Relaxed crystal structures

HfTiN (P-3m1), relaxed in r2SCAN:
{"group": "P-3m1", "cell": {"a": 3.117, "c": 9.965}, "sites": [["Hf", "2d", "1/3", "2/3", 0.1316], ["N", "2c", 0, 0, 0.2668], ["Ti", "2d", "1/3", "2/3", 0.6224]]}
